Relaxed structures from a DFT study of SiBr2N(CH3)2 adsorbed on Si-terminated hexagonal MoSi2(10-11)

They can include metastable forms and reference structures, such as a clean host or a free molecule. Learned potentials proposed many of the starting structures, and made any amorphous part.

A slab (Br2C2H6Mo18NSi43), relaxed in rev-vdW-DF2 with the first 27 atoms held:
72
Lattice="10.3614 0 0 -1.1248 10.3002 0 0 0 25" pbc="T T F"
Si 4.466 0.665 6
Si 9.451 2.389 6.018
Si 7.545 4.098 6
Si 2.169 5.822 6.018
Si 0.262 7.532 6
Si 5.248 9.255 6.018
Si 1.502 1.751 6.596
Si 4.58 5.184 6.596
Si 7.659 8.617 6.596
Si 7.383 1.099 7.139
Mo 5.476 2.832 7.148
Si 0.1 4.532 7.139
Mo 8.555 6.265 7.148
Si 3.179 7.965 7.139
Mo 1.273 9.699 7.148
Mo 9.818 0.487 7.717
Mo 2.536 3.92 7.717
Mo 5.614 7.354 7.717
Si 3.408 1.566 8.296
Mo 8.417 3.292 8.287
Si 6.487 4.999 8.296
Mo 1.134 6.726 8.287
Si -0.796 8.433 8.296
Mo 4.213 10.159 8.287
Si 0.491 2.657 8.839
Si 3.57 6.09 8.839
Si 6.649 9.524 8.839
Si 1.393 0.363 9.368
Si 6.369 2.105 9.423
Si 4.477 3.805 9.368
Si 9.454 5.54 9.446
Si 7.53 7.241 9.377
Si 2.153 8.96 9.431
Si 8.773 1.474 10.073
Si 1.499 4.905 10.062
Si 4.565 8.349 10.085
Mo 2.36 2.547 10.46
Mo 5.438 5.993 10.473
Mo 8.498 9.412 10.469
Si 4.272 0.832 10.575
Si 7.36 4.277 10.59
Si 0.075 7.667 10.666
Mo 6.699 0.205 11.174
Mo 9.794 3.621 11.164
Mo 2.526 7.05 11.179
Mo 5.267 3.05 11.61
Mo 1.052 9.918 11.609
Mo 8.355 6.472 11.717
Si 0.293 1.255 11.847
Si 3.392 4.706 11.818
Si 6.475 8.158 11.849
Si 7.677 2.416 12.216
Si 3.452 9.291 12.227
Si 0.467 5.732 12.412
Si 1.511 3.356 12.741
Si 8.723 0.072 12.83
Si 3.255 1.719 12.83
Si 6.169 5.136 12.806
Si 4.601 6.931 12.825
Si 9.317 8.729 12.793
Si 8.711 6.016 14.147
H 0.633 8.066 14.345
N 0.276 5.943 14.418
H 2.022 7.066 14.833
C 0.931 7.186 14.925
H 0.404 3.884 15.015
Br 8.104 4.004 15.201
H 1.896 4.852 15.248
C 0.797 4.864 15.302
Br 8.034 7.41 15.829
H 0.655 7.34 15.978
H 0.483 5.076 16.336

A slab (Br2C2H6Mo18NSi43), relaxed in rev-vdW-DF2 with the first 27 atoms held:
72
Lattice="10.3614 0 0 -1.1248 10.3002 0 0 0 25" pbc="T T F"
Si 4.466 0.665 6
Si 9.451 2.389 6.018
Si 7.545 4.098 6
Si 2.169 5.822 6.018
Si 0.262 7.532 6
Si 5.248 9.255 6.018
Si 1.502 1.751 6.596
Si 4.58 5.184 6.596
Si 7.659 8.617 6.596
Si 7.383 1.099 7.139
Mo 5.476 2.832 7.148
Si 0.1 4.532 7.139
Mo 8.555 6.265 7.148
Si 3.179 7.965 7.139
Mo 1.273 9.699 7.148
Mo 9.818 0.487 7.717
Mo 2.536 3.92 7.717
Mo 5.614 7.354 7.717
Si 3.408 1.566 8.296
Mo 8.417 3.292 8.287
Si 6.487 4.999 8.296
Mo 1.134 6.726 8.287
Si -0.796 8.433 8.296
Mo 4.213 10.159 8.287
Si 0.491 2.657 8.839
Si 3.57 6.09 8.839
Si 6.649 9.524 8.839
Si 1.381 0.379 9.396
Si 6.357 2.1 9.428
Si 4.464 3.805 9.38
Si 9.442 5.534 9.426
Si 7.555 7.237 9.371
Si 2.17 8.968 9.425
Si 8.759 1.483 10.075
Si 1.487 4.91 10.072
Si 4.579 8.334 10.05
Mo 2.336 2.565 10.472
Mo 5.422 5.985 10.485
Mo 8.519 9.428 10.479
Si 4.264 0.847 10.625
Si 7.356 4.266 10.59
Si 0.073 7.715 10.599
Mo 2.491 7.061 11.137
Mo 6.713 0.179 11.152
Mo 9.789 3.63 11.187
Mo 5.258 3.051 11.621
Mo 8.335 6.478 11.615
Mo 1.06 9.942 11.742
Si 0.287 1.299 11.814
Si 3.387 4.72 11.849
Si 6.451 8.123 11.829
Si 7.66 2.4 12.235
Si 0.398 5.835 12.221
Si 3.49 9.188 12.167
Si 8.743 0.024 12.81
Si 1.525 3.47 12.832
Si 6.289 5.175 12.842
Si 9.243 8.545 12.819
Si 3.328 1.861 12.91
Si 4.55 6.891 12.86
Si 1.053 10.059 14.267
H 3.998 10.161 14.347
N 3.445 1.134 14.761
H 5.526 1.489 14.948
C 4.819 0.65 15.052
Br 1.811 8.237 15.446
Br 0.452 0.411 15.645
H 2.146 2.611 15.586
H 3.896 2.944 15.747
C 3.122 2.16 15.787
H 4.856 0.237 16.07
H 3.115 1.697 16.784

A slab (Br2C2H6Mo18NSi43), relaxed in rev-vdW-DF2 with the first 27 atoms held:
72
Lattice="10.3614 0 0 -1.1248 10.3002 0 0 0 25" pbc="T T F"
Si 4.466 0.665 6
Si 9.451 2.389 6.018
Si 7.545 4.098 6
Si 2.169 5.822 6.018
Si 0.262 7.532 6
Si 5.248 9.255 6.018
Si 1.502 1.751 6.596
Si 4.58 5.184 6.596
Si 7.659 8.617 6.596
Si 7.383 1.099 7.139
Mo 5.476 2.832 7.148
Si 0.1 4.532 7.139
Mo 8.555 6.265 7.148
Si 3.179 7.965 7.139
Mo 1.273 9.699 7.148
Mo 9.818 0.487 7.717
Mo 2.536 3.92 7.717
Mo 5.614 7.354 7.717
Si 3.408 1.566 8.296
Mo 8.417 3.292 8.287
Si 6.487 4.999 8.296
Mo 1.134 6.726 8.287
Si -0.796 8.433 8.296
Mo 4.213 10.159 8.287
Si 0.491 2.657 8.839
Si 3.57 6.09 8.839
Si 6.649 9.524 8.839
Si 1.381 0.371 9.396
Si 6.357 2.097 9.431
Si 4.473 3.803 9.373
Si 9.446 5.542 9.416
Si 7.549 7.24 9.372
Si 2.172 8.972 9.431
Si 8.755 1.48 10.069
Si 1.499 4.899 10.056
Si 4.575 8.346 10.075
Mo 2.345 2.549 10.482
Mo 5.423 5.99 10.484
Mo 8.517 9.433 10.48
Si 4.269 0.832 10.626
Si 7.351 4.264 10.581
Si 0.072 7.729 10.593
Mo 2.495 7.059 11.147
Mo 6.717 0.181 11.179
Mo 9.78 3.635 11.167
Mo 5.274 3.057 11.611
Mo 8.338 6.478 11.605
Mo 1.048 9.946 11.719
Si 0.254 1.293 11.807
Si 3.408 4.724 11.842
Si 6.454 8.122 11.851
Si 0.379 5.822 12.147
Si 7.67 2.407 12.236
Si 3.483 9.213 12.238
Si 8.781 0.014 12.841
Si 3.262 1.864 12.832
Si 1.501 3.499 12.81
Si 6.304 5.173 12.832
Si 4.547 6.869 12.857
Si 9.225 8.469 12.892
Si 0.756 9.891 14.224
H 1.217 7.075 14.341
N -0.394 8.42 14.742
H -0.29 6.31 14.955
C 0.375 7.185 15.039
Br 2.686 9.472 15.459
Br 0.96 1.218 15.566
H 8.281 9.425 15.566
H 8.288 7.645 15.76
C 8.91 8.555 15.777
H 0.779 7.249 16.06
H 9.375 8.668 16.767

A slab (Br2C2H6Mo18NSi43), relaxed in rev-vdW-DF2 with the first 27 atoms held:
72
Lattice="10.3614 0 0 -1.1248 10.3002 0 0 0 25" pbc="T T F"
Si 4.466 0.665 6
Si 9.451 2.389 6.018
Si 7.545 4.098 6
Si 2.169 5.822 6.018
Si 0.262 7.532 6
Si 5.248 9.255 6.018
Si 1.502 1.751 6.596
Si 4.58 5.184 6.596
Si 7.659 8.617 6.596
Si 7.383 1.099 7.139
Mo 5.476 2.832 7.148
Si 0.1 4.532 7.139
Mo 8.555 6.265 7.148
Si 3.179 7.965 7.139
Mo 1.273 9.699 7.148
Mo 9.818 0.487 7.717
Mo 2.536 3.92 7.717
Mo 5.614 7.354 7.717
Si 3.408 1.566 8.296
Mo 8.417 3.292 8.287
Si 6.487 4.999 8.296
Mo 1.134 6.726 8.287
Si -0.796 8.433 8.296
Mo 4.213 10.159 8.287
Si 0.491 2.657 8.839
Si 3.57 6.09 8.839
Si 6.649 9.524 8.839
Si 1.387 0.371 9.383
Si 6.373 2.107 9.422
Si 4.464 3.805 9.379
Si 9.443 5.546 9.423
Si 7.545 7.239 9.375
Si 2.154 8.953 9.42
Si 8.77 1.472 10.072
Si 1.487 4.917 10.073
Si 4.569 8.341 10.082
Si 4.297 0.809 10.497
Mo 5.422 5.99 10.481
Mo 8.499 9.421 10.481
Mo 2.337 2.54 10.561
Si 7.342 4.275 10.581
Si 0.072 7.7 10.586
Mo 9.746 3.64 11.138
Mo 6.715 0.185 11.174
Mo 2.501 7.063 11.188
Mo 5.261 3.027 11.611
Mo 8.338 6.486 11.61
Mo 1.066 9.909 11.614
Si 0.285 1.262 11.841
Si 6.471 8.137 11.839
Si 3.407 4.707 11.857
Si 7.673 2.413 12.216
Si 3.474 9.284 12.227
Si 0.362 5.856 12.26
Si 1.357 3.599 12.71
Si 8.776 0.011 12.839
Si 3.487 1.538 12.771
Si 6.304 5.162 12.831
Si 4.568 6.875 12.843
Si 9.366 8.598 12.825
N 3.129 1.732 14.85
Si 1.702 2.909 14.899
H 0.838 10.242 14.899
H 4.655 3.217 15.019
H 5.207 1.53 15.183
H 2.582 10.026 15.192
C 2.841 0.373 15.396
C 4.404 2.237 15.441
Br -0.022 1.953 15.97
Br 2.293 4.678 16.156
H 2.67 0.432 16.481
H 4.309 2.313 16.535
